Relaxed structures from a DFT study of these cases:
- bis(ethylcyclopentadienyl)ruthenium adsorbed on a full inhibitor layer of iodoethane (bound by EtI → C2H5* + I*; 2.7 per nm²) on bare Cu(111)
- the reaction Ru(EtCp)2 → C14H17Ru* + H* (by C-H scission; Ru(EtCp)2 = bis(ethylcyclopentadienyl)ruthenium) at a full inhibitor layer of iodoethane (bound by EtI → C2H5* + I*; 2.7 per nm²) on bare Cu(111)
- the reaction Ru(EtCp)2 → Ru(EtCp)* + EtCp* (Ru(EtCp)2 = bis(ethylcyclopentadienyl)ruthenium) at a full inhibitor layer of iodoethane (bound by EtI → C2H5* + I*; 2.7 per nm²) on bare Cu(111)
- the reaction [I]* + Ru(EtCp)2 → EtCp* + [I]Ru(EtCp) (Ru(EtCp)2 = bis(ethylcyclopentadienyl)ruthenium) at a full inhibitor layer of iodoethane (bound by EtI → C2H5* + I*; 2.7 per nm²) on bare Cu(111)
- bis(ethylcyclopentadienyl)ruthenium adsorbed on a full inhibitor layer of iodoethane (bound by EtI → C2H5* + I*; 2.7 per nm²), less one molecule per cell, on bare Cu(111)
- the reaction Ru(EtCp)2 → C14H17Ru* + H* (by C-H scission; Ru(EtCp)2 = bis(ethylcyclopentadienyl)ruthenium) at a full inhibitor layer of iodoethane (bound by EtI → C2H5* + I*; 2.7 per nm²), less one molecule per cell, on bare Cu(111)
- the reaction [I]* + Ru(EtCp)2 → EtCp* + [I]Ru(EtCp) (Ru(EtCp)2 = bis(ethylcyclopentadienyl)ruthenium) at a full inhibitor layer of iodoethane (bound by EtI → C2H5* + I*; 2.7 per nm²), less one molecule per cell, on bare Cu(111)
- the reaction Ru(EtCp)2 → Ru(EtCp)* + EtCp* (Ru(EtCp)2 = bis(ethylcyclopentadienyl)ruthenium) at a full inhibitor layer of iodoethane (bound by EtI → C2H5* + I*; 2.7 per nm²), less one molecule per cell, on bare Cu(111)

They can include metastable forms and reference structures, such as a clean host or a free molecule. Learned potentials proposed many of the starting structures, and made any amorphous part.

A slab (C8Cu108H20I4), relaxed in r2SCAN+rVV10 with the first 54 atoms held:
140
Lattice="13.0813 0 0 -6.5407 11.3288 0 0 0 22.5" pbc="T T F"
Cu 2.907 0 6
Cu 7.267 0 6
Cu 11.628 0 6
Cu 0.727 1.259 6
Cu 5.087 1.259 6
Cu 9.448 1.259 6
Cu -1.454 2.518 6
Cu 2.907 2.518 6
Cu 7.267 2.518 6
Cu 0.727 3.776 6
Cu 5.087 3.776 6
Cu 9.448 3.776 6
Cu -1.454 5.035 6
Cu 2.907 5.035 6
Cu 7.267 5.035 6
Cu -3.634 6.294 6
Cu 0.727 6.294 6
Cu 5.087 6.294 6
Cu -1.454 7.553 6
Cu 2.907 7.553 6
Cu 7.267 7.553 6
Cu -3.634 8.811 6
Cu 0.727 8.811 6
Cu 5.087 8.811 6
Cu -5.814 10.07 6
Cu -1.453 10.07 6
Cu 2.907 10.07 6
Cu 1.454 0 8.056
Cu 5.814 0 8.056
Cu 10.174 0 8.056
Cu -0.727 1.259 8.056
Cu 3.634 1.259 8.056
Cu 7.994 1.259 8.056
Cu 1.454 2.518 8.056
Cu 5.814 2.518 8.056
Cu 10.174 2.518 8.056
Cu -0.727 3.776 8.056
Cu 3.634 3.776 8.056
Cu 7.994 3.776 8.056
Cu -2.907 5.035 8.056
Cu 1.454 5.035 8.056
Cu 5.814 5.035 8.056
Cu -0.727 6.294 8.056
Cu 3.634 6.294 8.056
Cu 7.994 6.294 8.056
Cu -2.907 7.553 8.056
Cu 1.454 7.553 8.056
Cu 5.814 7.553 8.056
Cu -5.087 8.811 8.056
Cu -0.727 8.811 8.056
Cu 3.634 8.811 8.056
Cu -2.907 10.07 8.056
Cu 1.454 10.07 8.056
Cu 5.814 10.07 8.056
Cu 10.904 1.241 10.08
Cu 2.198 1.257 10.13
Cu 6.542 1.256 10.096
Cu -0.006 2.509 10.058
Cu 4.359 2.491 10.106
Cu 8.716 2.502 10.097
Cu 2.173 3.757 10.08
Cu 6.507 3.761 10.13
Cu 10.884 3.784 10.121
Cu -0.014 5.044 10.122
Cu 4.362 5.024 10.109
Cu 8.711 5.024 10.102
Cu -2.185 6.284 10.075
Cu 2.179 6.281 10.1
Cu 6.54 6.273 10.1
Cu -0.004 7.546 10.104
Cu 4.347 7.542 10.097
Cu 8.719 7.541 10.143
Cu -2.185 8.796 10.145
Cu 2.194 8.822 10.129
Cu 6.549 8.803 10.095
Cu 4.367 10.046 10.107
Cu -4.366 10.062 10.069
Cu 0.001 10.051 10.098
Cu -2.195 11.307 10.094
Cu 2.171 11.31 10.112
Cu 6.518 11.303 10.13
Cu 5.076 1.219 12.098
Cu 0.692 1.298 12.081
Cu 9.475 1.257 12.106
Cu -1.442 2.526 12.084
Cu 7.257 2.484 12.14
Cu 9.457 3.74 12.148
Cu 0.692 3.76 12.086
Cu 2.879 4.997 12.111
Cu 7.243 5.022 12.134
Cu 5.059 6.247 12.121
Cu -3.614 6.284 12.145
Cu -1.466 7.52 12.149
Cu 2.926 7.535 12.139
Cu 7.29 7.521 12.14
Cu 0.74 8.818 12.131
Cu 5.117 8.792 12.102
Cu -1.45 10.025 12.138
Cu -5.793 10.077 12.15
Cu -3.662 11.305 12.149
Cu 0.768 11.321 12.124
Cu 11.618 0.003 12.22
Cu 2.889 2.522 12.219
Cu 5.009 3.736 12.206
Cu -1.482 5.065 12.204
Cu 0.741 6.255 12.153
Cu -3.675 8.864 12.184
Cu 2.97 10.105 12.211
C -2.099 6.14 13.929
C -4.425 10.172 13.914
C 3.816 3.229 14.002
C 4.023 10.857 14.009
H -3.168 6.251 14.179
H -1.661 7.12 14.185
H -5.494 10.294 14.171
H -3.992 11.157 14.173
H 3.493 2.21 14.27
H 4.887 3.221 14.263
H 3.51 9.923 14.283
H 5.07 10.649 14.282
I 7.926 3.814 14.387
I 5.774 7.465 14.363
I 1.429 7.628 14.387
I -0.662 11.312 14.359
H 8.965 0.851 14.685
H 10.558 1.609 14.677
H 2.01 4.227 14.716
H 3.437 5.262 14.701
H -4.29 8.153 14.748
H -2.753 9.032 14.749
H -1.951 4.115 14.756
H -0.423 4.999 14.763
C 10.028 0.672 14.863
C 3.09 4.243 14.879
C -1.502 5.101 14.892
C -3.832 9.136 14.875
H 10.139 0.438 15.929
H 3.267 4.025 15.94
H -1.684 5.407 15.93
H -4.008 9.443 15.913

A slab (C15Cu108H29I3), relaxed in r2SCAN+rVV10 with the first 54 atoms held:
155
Lattice="13.0813 0 0 -6.5407 11.3288 0 0 0 30" pbc="T T F"
Cu 2.907 0 6
Cu 7.267 0 6
Cu 11.628 0 6
Cu 0.727 1.259 6
Cu 5.087 1.259 6
Cu 9.448 1.259 6
Cu -1.454 2.518 6
Cu 2.907 2.518 6
Cu 7.267 2.518 6
Cu 0.727 3.776 6
Cu 5.087 3.776 6
Cu 9.448 3.776 6
Cu -1.454 5.035 6
Cu 2.907 5.035 6
Cu 7.267 5.035 6
Cu -3.634 6.294 6
Cu 0.727 6.294 6
Cu 5.087 6.294 6
Cu -1.454 7.553 6
Cu 2.907 7.553 6
Cu 7.267 7.553 6
Cu -3.634 8.811 6
Cu 0.727 8.811 6
Cu 5.087 8.811 6
Cu -5.814 10.07 6
Cu -1.453 10.07 6
Cu 2.907 10.07 6
Cu 1.454 0 8.056
Cu 5.814 0 8.056
Cu 10.174 0 8.056
Cu -0.727 1.259 8.056
Cu 3.634 1.259 8.056
Cu 7.994 1.259 8.056
Cu 1.454 2.518 8.056
Cu 5.814 2.518 8.056
Cu 10.174 2.518 8.056
Cu -0.727 3.776 8.056
Cu 3.634 3.776 8.056
Cu 7.994 3.776 8.056
Cu -2.907 5.035 8.056
Cu 1.454 5.035 8.056
Cu 5.814 5.035 8.056
Cu -0.727 6.294 8.056
Cu 3.634 6.294 8.056
Cu 7.994 6.294 8.056
Cu -2.907 7.553 8.056
Cu 1.454 7.553 8.056
Cu 5.814 7.553 8.056
Cu -5.087 8.811 8.056
Cu -0.727 8.811 8.056
Cu 3.634 8.811 8.056
Cu -2.907 10.07 8.056
Cu 1.454 10.07 8.056
Cu 5.814 10.07 8.056
Cu 6.546 1.246 10.107
Cu 2.179 1.277 10.146
Cu 10.899 1.265 10.132
Cu -0.036 2.479 10.123
Cu 4.353 2.497 10.089
Cu 8.728 2.498 10.112
Cu 2.167 3.76 10.067
Cu 6.526 3.769 10.089
Cu 10.894 3.767 10.13
Cu -0.009 5.028 10.085
Cu 4.35 5.036 10.094
Cu 8.717 5.009 10.095
Cu -2.185 6.298 10.106
Cu 2.175 6.26 10.112
Cu 6.537 6.282 10.106
Cu 8.684 7.547 10.087
Cu 4.346 7.554 10.074
Cu -2.177 8.792 10.123
Cu 2.153 8.818 10.132
Cu 6.529 8.825 10.123
Cu -0.006 10.046 10.127
Cu -4.377 10.078 10.096
Cu 4.331 10.055 10.126
Cu -2.191 11.309 10.07
Cu 2.171 11.326 10.076
Cu 6.528 11.321 10.07
Cu -0.013 7.531 10.151
Cu 0.696 3.718 12.041
Cu 2.933 0.007 12.124
Cu 9.462 1.215 12.141
Cu 5.1 1.26 12.079
Cu 7.264 2.5 12.113
Cu 5.097 3.755 12.1
Cu -1.466 5.063 12.112
Cu 7.256 5.056 12.134
Cu 5.057 6.273 12.092
Cu 9.402 6.302 12.082
Cu 2.885 7.544 12.08
Cu -3.683 8.816 12.075
Cu 5.037 8.821 12.139
Cu -1.478 10.056 12.14
Cu 0.744 11.288 12.129
Cu 5.11 11.317 12.093
Cu 0.742 1.225 12.171
Cu 2.91 2.563 12.221
Cu 9.447 3.772 12.168
Cu 2.912 4.963 12.152
Cu 0.76 6.2 12.153
Cu -1.536 7.542 12.248
Cu 7.255 7.577 12.159
Cu 0.678 8.759 12.233
Cu -5.811 10.122 12.202
Cu 2.862 10.103 12.225
Cu 11.588 2.53 12.342
C -6.277 11.24 13.924
C 2.262 11.283 13.909
C 3.303 3.783 13.973
H 0.381 0.995 14.122
H 9.189 0.981 14.056
H 5.739 11.06 14.131
H 7.74 0.068 14.177
H 3.174 4.869 14.16
C 0.48 6.091 14.249
C -1.662 3.069 14.293
H 4.344 3.604 14.276
C 1.093 7.378 14.261
I 4.884 0.31 14.438
I 7.617 3.758 14.407
H 10.671 3.864 14.364
C -0.93 6.294 14.381
I 5.444 7.437 14.393
H 2.152 7.549 14.416
C 0.062 8.361 14.383
H -2.968 8.919 14.416
H -0.693 3.548 14.464
H 0.986 5.166 14.478
C -1.201 7.676 14.506
H -1.641 5.518 14.611
H 9.282 6.557 14.638
H 1.318 3.203 14.713
H 0.222 9.388 14.678
H 7.63 9.417 14.818
H 2.527 1.947 14.878
C 2.374 3.026 14.929
H 3.996 10.324 14.856
H -4.402 10.824 14.946
H 2.516 9.408 15.019
C 2.919 10.418 14.992
C -5.442 10.497 14.97
C -2.476 8.217 15.102
H 11.723 1.181 15.396
C 11.138 2.099 15.433
H 10.084 1.825 15.479
C -3.474 7.144 15.505
H -4.369 7.596 15.935
H 2.559 3.328 15.968
H -2.207 8.822 15.975
H -5.835 10.689 15.977
H 2.749 10.861 15.981
H -3.056 6.453 16.24
H 11.368 2.585 16.39

A molecule (C7H9IRu), relaxed in r2SCAN+rVV10:
18
C7H9IRu
I 0.672 2.323 -2.774
Ru -0.003 0.095 -1.716
C 0.791 -1.426 -0.507
C 0.155 -0.417 0.301
C 0.82 0.403 1.355
C 0.178 1.763 1.591
C -1.231 -0.382 -0.097
C -1.433 -1.358 -1.126
C -0.185 -2.004 -1.376
H 1.842 -1.673 -0.481
H 0.813 -0.177 2.287
H 1.871 0.526 1.079
H -0.847 1.663 1.953
H 0.16 2.344 0.668
H 0.737 2.324 2.34
H -1.981 0.292 0.287
H -2.356 -1.539 -1.654
H -0.001 -2.755 -2.129

A slab (C20Cu108H33I3Ru), relaxed in r2SCAN+rVV10 with the first 54 atoms held:
165
Lattice="13.0813 0 0 -6.5407 11.3288 0 0 0 27.5" pbc="T T F"
Cu 2.907 0 6
Cu 7.267 0 6
Cu 11.628 0 6
Cu 0.727 1.259 6
Cu 5.087 1.259 6
Cu 9.448 1.259 6
Cu -1.454 2.518 6
Cu 2.907 2.518 6
Cu 7.267 2.518 6
Cu 0.727 3.776 6
Cu 5.087 3.776 6
Cu 9.448 3.776 6
Cu -1.454 5.035 6
Cu 2.907 5.035 6
Cu 7.267 5.035 6
Cu -3.634 6.294 6
Cu 0.727 6.294 6
Cu 5.087 6.294 6
Cu -1.454 7.553 6
Cu 2.907 7.553 6
Cu 7.267 7.553 6
Cu -3.634 8.811 6
Cu 0.727 8.811 6
Cu 5.087 8.811 6
Cu -5.814 10.07 6
Cu -1.453 10.07 6
Cu 2.907 10.07 6
Cu 1.454 0 8.055
Cu 5.814 0 8.055
Cu 10.174 0 8.055
Cu -0.727 1.259 8.055
Cu 3.634 1.259 8.055
Cu 7.994 1.259 8.055
Cu 1.454 2.518 8.055
Cu 5.814 2.518 8.055
Cu 10.174 2.518 8.055
Cu -0.727 3.776 8.055
Cu 3.634 3.776 8.055
Cu 7.994 3.776 8.055
Cu -2.907 5.035 8.055
Cu 1.454 5.035 8.055
Cu 5.814 5.035 8.055
Cu -0.727 6.294 8.055
Cu 3.634 6.294 8.055
Cu 7.994 6.294 8.055
Cu -2.907 7.553 8.055
Cu 1.454 7.553 8.055
Cu 5.814 7.553 8.055
Cu -5.087 8.811 8.055
Cu -0.727 8.811 8.055
Cu 3.634 8.811 8.055
Cu -2.907 10.07 8.055
Cu 1.454 10.07 8.055
Cu 5.814 10.07 8.055
Cu 6.532 1.248 10.082
Cu 10.893 1.246 10.083
Cu -0.008 2.506 10.066
Cu 4.354 2.497 10.105
Cu 8.712 2.49 10.127
Cu 2.17 3.757 10.083
Cu 6.512 3.751 10.123
Cu 10.888 3.77 10.088
Cu 0.002 5.044 10.106
Cu 4.354 5.028 10.109
Cu 8.721 5.031 10.089
Cu -2.189 6.281 10.094
Cu 2.179 6.265 10.131
Cu 6.537 6.289 10.08
Cu 0.009 7.543 10.088
Cu 4.341 7.539 10.108
Cu -2.198 8.799 10.093
Cu 2.188 8.813 10.121
Cu 6.534 8.792 10.085
Cu 4.361 10.046 10.107
Cu -4.368 10.065 10.077
Cu 0.002 10.053 10.111
Cu -2.196 11.322 10.109
Cu 2.167 11.32 10.111
Cu 6.505 11.318 10.108
Cu 2.197 1.249 10.151
Cu -4.365 7.564 10.157
Cu 5.069 1.218 12.126
Cu 0.695 1.266 12.092
Cu -1.449 2.531 12.093
Cu 7.279 2.517 12.149
Cu 0.679 3.749 12.095
Cu 9.459 3.767 12.131
Cu -1.465 5.022 12.127
Cu 7.273 5.01 12.073
Cu 5.084 6.251 12.114
Cu -1.471 7.536 12.08
Cu 2.905 7.525 12.143
Cu 7.28 7.535 12.144
Cu 0.711 8.818 12.143
Cu 5.096 8.791 12.134
Cu -1.453 10.037 12.092
Cu 7.23 10.081 12.063
Cu 0.723 11.308 12.128
Cu 11.593 0.005 12.213
Cu 9.484 1.26 12.162
Cu 2.896 2.524 12.213
Cu 5.063 3.741 12.169
Cu 2.876 4.969 12.162
Cu 0.69 6.244 12.177
Cu -3.623 6.291 12.153
Cu -3.647 8.873 12.235
Cu 2.943 10.071 12.16
Cu -3.66 11.299 12.208
C 3.58 3.795 13.923
C 3.756 11.28 13.938
C -3.782 9.961 14.034
H 9.652 0.813 14.183
H 4.649 3.886 14.191
H 3.177 4.797 14.171
H 3.132 10.41 14.212
H -3.974 11.041 14.198
I 6.564 1.254 14.41
I 5.757 7.42 14.409
I 1.389 7.614 14.41
H -4.709 9.49 14.386
H 7.577 4.79 14.555
H -4.065 7.079 14.559
H -1.687 10.086 14.644
H 12.134 0.86 14.716
H 1.865 2.678 14.713
C 9.411 6.088 14.737
H 3.398 1.801 14.806
H -0.577 3.219 14.821
C 8.638 4.874 14.756
H -2.375 8.486 14.835
H 5.592 10.428 14.782
C 2.939 2.789 14.887
C -2.6 9.55 14.915
C 4.963 11.313 14.888
C 9.511 3.809 15.147
C -2.33 5.756 15.13
H -1.505 6.448 15.22
H 9.226 2.774 15.267
C -2.265 4.349 15.389
C -1.057 3.552 15.757
H 11.161 0.019 15.931
H 3.073 3.126 15.922
H -2.804 9.764 15.972
H 0.392 5.141 16.06
H -1.386 2.644 16.271
H 6.179 4.139 16.373
C -0.04 4.3 16.606
Ru 9.366 5.282 16.753
H 0.779 3.641 16.897
H 5.139 3.082 17.334
C 5.827 3.928 17.385
H -0.51 4.689 17.511
H 5.262 4.796 17.731
H 6.943 6.542 17.745
H 7.476 2.68 17.997
C 7.853 6.082 18.1
H -3.81 7.814 18.2
C 6.995 3.612 18.31
C 9.089 6.759 18.336
C 8.034 4.688 18.376
C 9.397 4.517 18.79
C -3.038 5.79 18.768
H -2.007 5.987 19.02
H 9.853 3.578 19.066
H 6.615 3.432 19.324

A slab (C20Cu108H33I3Ru), relaxed in r2SCAN+rVV10 with the first 54 atoms held:
165
Lattice="13.0813 0 0 -6.5407 11.3288 0 0 0 27.5" pbc="T T F"
Cu 2.907 0 6
Cu 7.267 0 6
Cu 11.628 0 6
Cu 0.727 1.259 6
Cu 5.087 1.259 6
Cu 9.448 1.259 6
Cu -1.454 2.518 6
Cu 2.907 2.518 6
Cu 7.267 2.518 6
Cu 0.727 3.776 6
Cu 5.087 3.776 6
Cu 9.448 3.776 6
Cu -1.454 5.035 6
Cu 2.907 5.035 6
Cu 7.267 5.035 6
Cu -3.634 6.294 6
Cu 0.727 6.294 6
Cu 5.087 6.294 6
Cu -1.454 7.553 6
Cu 2.907 7.553 6
Cu 7.267 7.553 6
Cu -3.634 8.811 6
Cu 0.727 8.811 6
Cu 5.087 8.811 6
Cu -5.814 10.07 6
Cu -1.453 10.07 6
Cu 2.907 10.07 6
Cu 1.454 0 8.055
Cu 5.814 0 8.055
Cu 10.174 0 8.055
Cu -0.727 1.259 8.055
Cu 3.634 1.259 8.055
Cu 7.994 1.259 8.055
Cu 1.454 2.518 8.055
Cu 5.814 2.518 8.055
Cu 10.174 2.518 8.055
Cu -0.727 3.776 8.055
Cu 3.634 3.776 8.055
Cu 7.994 3.776 8.055
Cu -2.907 5.035 8.055
Cu 1.454 5.035 8.055
Cu 5.814 5.035 8.055
Cu -0.727 6.294 8.055
Cu 3.634 6.294 8.055
Cu 7.994 6.294 8.055
Cu -2.907 7.553 8.055
Cu 1.454 7.553 8.055
Cu 5.814 7.553 8.055
Cu -5.087 8.811 8.055
Cu -0.727 8.811 8.055
Cu 3.634 8.811 8.055
Cu -2.907 10.07 8.055
Cu 1.454 10.07 8.055
Cu 5.814 10.07 8.055
Cu 6.532 1.25 10.078
Cu 10.893 1.247 10.078
Cu -0.006 2.504 10.063
Cu 4.351 2.496 10.101
Cu 8.71 2.492 10.128
Cu 2.17 3.757 10.078
Cu 6.511 3.753 10.122
Cu 10.888 3.768 10.082
Cu 0.003 5.041 10.101
Cu 4.353 5.028 10.101
Cu 8.719 5.031 10.085
Cu -2.188 6.28 10.087
Cu 2.181 6.264 10.13
Cu 6.536 6.29 10.077
Cu 0.011 7.541 10.083
Cu 4.343 7.542 10.105
Cu -2.193 8.8 10.083
Cu 2.19 8.814 10.119
Cu 6.535 8.795 10.086
Cu 4.36 10.048 10.104
Cu -4.365 10.064 10.077
Cu 0.005 10.055 10.103
Cu -2.195 11.325 10.096
Cu 2.167 11.321 10.103
Cu 6.506 11.317 10.107
Cu 2.2 1.242 10.155
Cu -4.369 7.565 10.152
Cu 5.066 1.227 12.109
Cu 0.695 1.262 12.092
Cu -1.45 2.533 12.087
Cu 0.678 3.747 12.09
Cu 9.458 3.775 12.129
Cu -1.469 5.023 12.117
Cu 7.275 5.013 12.073
Cu -3.627 6.293 12.142
Cu 5.084 6.252 12.098
Cu -1.468 7.53 12.076
Cu 2.904 7.529 12.138
Cu 0.71 8.818 12.134
Cu 5.095 8.8 12.129
Cu -1.445 10.038 12.069
Cu 7.238 10.083 12.07
Cu 0.717 11.313 12.117
Cu 11.592 0.008 12.209
Cu 9.483 1.264 12.151
Cu 2.887 2.518 12.199
Cu 7.274 2.52 12.152
Cu 5.055 3.746 12.164
Cu 2.878 4.962 12.164
Cu 0.692 6.239 12.168
Cu 7.285 7.543 12.151
Cu -3.638 8.851 12.205
Cu 2.941 10.081 12.157
Cu -3.658 11.276 12.236
C 3.6 3.841 13.921
C 3.645 11.312 13.916
C -3.471 10.171 14.031
H 9.538 0.85 14.138
H 4.673 3.902 14.181
H 3.221 4.843 14.198
H -3.163 9.121 14.201
H 3.008 10.454 14.197
I 6.509 1.22 14.406
I 5.699 7.408 14.389
I 1.375 7.599 14.395
H -2.589 10.738 14.351
H 7.599 4.794 14.576
H 12.045 0.861 14.683
H 3.3 1.797 14.661
H 1.855 2.809 14.739
H -5.511 9.827 14.71
H 1.534 0.179 14.831
C 2.943 2.813 14.848
H -0.451 3.509 14.774
C 8.649 4.92 14.804
H 8.911 7.148 14.77
H 5.417 10.437 14.846
C 11.371 0.025 14.888
C 9.351 6.169 14.9
C -4.663 10.477 14.937
H 9.355 2.819 15.138
C 9.581 3.875 15.108
C -2.375 5.884 15.267
C -2.227 4.465 15.403
H -1.595 6.618 15.41
C -0.976 3.714 15.722
H 11.009 0.136 15.919
H 3.176 3.044 15.895
H -4.402 10.319 15.992
H -1.256 2.739 16.133
H 0.322 5.371 16.25
H 6.13 4.28 16.299
C -0.036 4.434 16.678
Ru 9.359 5.181 16.844
H 0.837 3.818 16.901
H 4.57 4.735 16.998
C 5.606 4.486 17.235
H 6.163 6.558 17.417
H -0.548 4.665 17.614
H 5.603 3.566 17.823
C 6.271 5.631 17.987
C 7.721 5.429 18.288
H 8.481 7.53 18.351
H 7.958 3.208 18.479
C 8.399 4.192 18.533
C 8.682 6.475 18.468
C -3.147 5.893 18.826
C 9.76 4.476 18.867
H 5.743 5.794 18.936
H -2.233 6.428 19.032
H 10.517 3.748 19.115

A slab (C6Cu108H15I3), relaxed in r2SCAN+rVV10 with the first 54 atoms held:
132
Lattice="13.0813 0 0 -6.5407 11.3288 0 0 0 22.5" pbc="T T F"
Cu 2.907 0 6
Cu 7.267 0 6
Cu 11.628 0 6
Cu 0.727 1.259 6
Cu 5.087 1.259 6
Cu 9.448 1.259 6
Cu -1.454 2.518 6
Cu 2.907 2.518 6
Cu 7.267 2.518 6
Cu 0.727 3.776 6
Cu 5.087 3.776 6
Cu 9.448 3.776 6
Cu -1.454 5.035 6
Cu 2.907 5.035 6
Cu 7.267 5.035 6
Cu -3.634 6.294 6
Cu 0.727 6.294 6
Cu 5.087 6.294 6
Cu -1.454 7.553 6
Cu 2.907 7.553 6
Cu 7.267 7.553 6
Cu -3.634 8.811 6
Cu 0.727 8.811 6
Cu 5.087 8.811 6
Cu -5.814 10.07 6
Cu -1.453 10.07 6
Cu 2.907 10.07 6
Cu 1.454 0 8.056
Cu 5.814 0 8.056
Cu 10.174 0 8.056
Cu -0.727 1.259 8.056
Cu 3.634 1.259 8.056
Cu 7.994 1.259 8.056
Cu 1.454 2.518 8.056
Cu 5.814 2.518 8.056
Cu 10.174 2.518 8.056
Cu -0.727 3.776 8.056
Cu 3.634 3.776 8.056
Cu 7.994 3.776 8.056
Cu -2.907 5.035 8.056
Cu 1.454 5.035 8.056
Cu 5.814 5.035 8.056
Cu -0.727 6.294 8.056
Cu 3.634 6.294 8.056
Cu 7.994 6.294 8.056
Cu -2.907 7.553 8.056
Cu 1.454 7.553 8.056
Cu 5.814 7.553 8.056
Cu -5.087 8.811 8.056
Cu -0.727 8.811 8.056
Cu 3.634 8.811 8.056
Cu -2.907 10.07 8.056
Cu 1.454 10.07 8.056
Cu 5.814 10.07 8.056
Cu 6.542 1.249 10.092
Cu 10.894 1.244 10.084
Cu 2.196 1.252 10.125
Cu -0.027 2.499 10.088
Cu 4.357 2.503 10.109
Cu 8.708 2.498 10.117
Cu 10.9 3.748 10.108
Cu 2.172 3.761 10.078
Cu 6.517 3.759 10.128
Cu -0.007 5.028 10.075
Cu 4.358 5.036 10.107
Cu 8.713 5.029 10.073
Cu -2.185 6.279 10.072
Cu 2.189 6.264 10.141
Cu 6.532 6.291 10.087
Cu 4.347 7.548 10.113
Cu 0.002 7.551 10.09
Cu 8.714 7.559 10.132
Cu -2.199 8.8 10.096
Cu 2.177 8.795 10.088
Cu 6.541 8.798 10.109
Cu -4.365 10.061 10.08
Cu 0.015 10.063 10.101
Cu 4.359 10.058 10.141
Cu -2.187 11.324 10.104
Cu 2.181 11.326 10.134
Cu 6.531 11.3 10.115
Cu 5.069 1.231 12.12
Cu 0.726 1.28 12.078
Cu 0.661 3.763 12.076
Cu 9.435 3.813 12.107
Cu -1.473 5.022 12.12
Cu 7.283 5.024 12.105
Cu 0.684 6.249 12.11
Cu -3.617 6.285 12.108
Cu 5.079 6.279 12.129
Cu -1.481 7.522 12.1
Cu 2.88 7.504 12.147
Cu 7.307 7.519 12.145
Cu 0.674 8.765 12.147
Cu -1.44 10.037 12.078
Cu 2.905 10.044 12.131
Cu 0.731 11.315 12.148
Cu 11.644 0.022 12.182
Cu 9.479 1.28 12.168
Cu 2.871 2.522 12.179
Cu 7.277 2.539 12.171
Cu 11.59 2.481 12.211
Cu 5.066 3.79 12.155
Cu 2.887 4.964 12.204
Cu 5.102 8.819 12.16
Cu -3.643 8.859 12.208
Cu -5.795 10.076 12.15
Cu -3.637 11.307 12.173
C 10.863 1.214 13.928
C 3.51 3.789 13.921
C -4.219 10.073 13.932
H 11.303 0.228 14.178
H 9.798 1.081 14.195
H 3.223 2.746 14.163
H 4.575 3.829 14.205
H -5.286 10.075 14.214
H -3.884 11.103 14.169
I 6.46 1.264 14.391
I 5.949 7.381 14.394
I 2.078 8.893 14.37
H -0.54 2.368 14.743
H 1.648 4.624 14.718
H 2.988 5.769 14.722
H -3.747 8.074 14.719
H -2.384 9.195 14.739
H 11.011 3.242 14.75
C 11.463 2.256 14.884
C 2.727 4.716 14.862
C -3.466 9.12 14.873
H 11.293 1.952 15.923
H 2.951 4.464 15.905
H -3.692 9.366 15.917
